Relaxed point defects in YHf3N5 (Cm)

Each is one defect in a periodic cell, named by the atoms that it adds and removes. Nearby atoms may have rearranged, and its site needn't be the most stable one. Unless it was free, the lattice is the bulk crystal's, which may come from another functional.

One interstitial He atom (HeHf6N10Y2), relaxed in r2SCAN with the lattice free:
19
Lattice="-5.5495 1.6215 -0.0911 0.0003 -6.485 -0.0002 1.1766 -1.6211 6.832" pbc="T T T"
He -5.484 -1.615 0.113
N -1.925 -4.861 0.865
N -1.922 -1.624 0.867
Hf -3.194 -3.246 1.342
Hf -3.192 0.003 1.346
N -4.492 -4.868 2.221
N -4.47 -1.617 2.267
Y -0.583 -4.865 2.668
Y -0.587 -1.621 2.672
N -2.208 -6.482 3.562
N -2.212 -3.246 3.563
Hf -3.627 -4.864 4.305
Hf -3.637 -1.621 4.304
N 0.427 -4.868 4.851
N 0.44 -1.619 4.889
Hf -1.053 -6.488 5.633
Hf -1.055 -3.239 5.637
N -2.381 -4.863 6.054
N -2.371 -1.622 6.057
